Relaxed structures: Pm-3m FeRh(100) on Fm-3m MgO(100)

1 cell of FeRh(100) on 1 of MgO(100), with [001] along [011]; the film is strained by −0.9% and −0.9% in the plane and +0.9% along its normal. The learned potential PET-MAD placed the film on the substrate, for up to three pairs of terminations. DFT then relaxed up to 6 Å on each side of the interface, with the rest of the substrate held and the rest of the film rigid, and the same atoms of each slab alone.

The interface (4 Fe, 9 Mg, 9 O and 4 Rh atoms), relaxed in r2SCAN+rVV10:
26
Lattice="2.9591 0 0 0 2.9591 0 0 0 43.2" pbc="T T F"
Mg 2.956 0 6.929
O 1.477 1.479 6.913
Mg 1.477 1.479 9.017
O 2.956 2.958 9.036
O 1.478 1.479 11.129
Mg 2.957 2.959 11.112
O 0 0 13.212
Mg 1.48 1.48 13.212
Mg 0 0 15.304
O 1.48 1.48 15.304
O 0 0 17.397
Mg 1.48 1.48 17.397
Mg 0.001 0 19.489
O 1.48 1.48 19.492
O 0.002 0 21.594
Mg 1.481 1.479 21.578
Mg 0.003 0 23.721
O 1.483 1.48 23.662
Fe 1.483 1.479 25.775
Rh 0.004 2.958 27.253
Fe 1.483 1.478 28.74
Rh 0.004 2.958 30.237
Fe 1.484 1.478 31.762
Rh 0.004 2.958 33.268
Fe 1.484 1.478 34.774
Rh 0.004 2.958 36.28

The strained slab of Pm-3m FeRh(100) alone (4 Fe and 4 Rh atoms), relaxed in r2SCAN+rVV10:
8
Lattice="2.9591 0 0 0 2.9591 0 0 0 24" pbc="T T F"
Fe 1.483 1.478 6.797
Rh 0.003 2.958 8.22
Fe 1.483 1.478 9.753
Rh 0.003 2.958 11.243
Fe 1.483 1.478 12.753
Rh 0.003 2.958 14.259
Fe 1.483 1.478 15.765
Rh 0.003 2.958 17.271

The interface (4 Fe, 9 Mg, 9 O and 4 Rh atoms), relaxed in r2SCAN+rVV10:
26
Lattice="2.9591 0 0 0 2.9591 0 0 0 43.2" pbc="T T F"
Mg 2.956 0 6.882
O 1.477 1.479 6.866
Mg 1.477 1.479 8.97
O 2.956 2.958 8.989
O 1.478 1.479 11.082
Mg 2.957 2.959 11.064
O 0 0 13.164
Mg 1.48 1.48 13.164
Mg 0 0 15.257
O 1.48 1.48 15.257
O 0 0 17.349
Mg 1.48 1.48 17.349
Mg 0.001 0 19.45
O 1.48 1.479 19.447
Mg 1.481 1.479 21.543
O 0.002 2.959 21.554
O 1.482 1.479 23.621
Mg 0.002 2.959 23.697
Rh 1.485 1.479 25.877
Fe 0.006 2.958 27.236
Rh 1.486 1.479 28.792
Fe 0.006 2.958 30.274
Rh 1.486 1.479 31.779
Fe 0.007 2.958 33.285
Rh 1.486 1.479 34.791
Fe 0.007 2.958 36.297

The strained slab of Pm-3m FeRh(100) alone (4 Fe and 4 Rh atoms), relaxed in r2SCAN+rVV10:
8
Lattice="2.9591 0 0 0 2.9591 0 0 0 24" pbc="T T F"
Rh 1.49 1.479 6.863
Fe 0.011 2.958 8.186
Rh 1.49 1.479 9.766
Fe 0.011 2.958 11.243
Rh 1.49 1.479 12.753
Fe 0.011 2.958 14.259
Rh 1.49 1.479 15.765
Fe 0.011 2.958 17.271
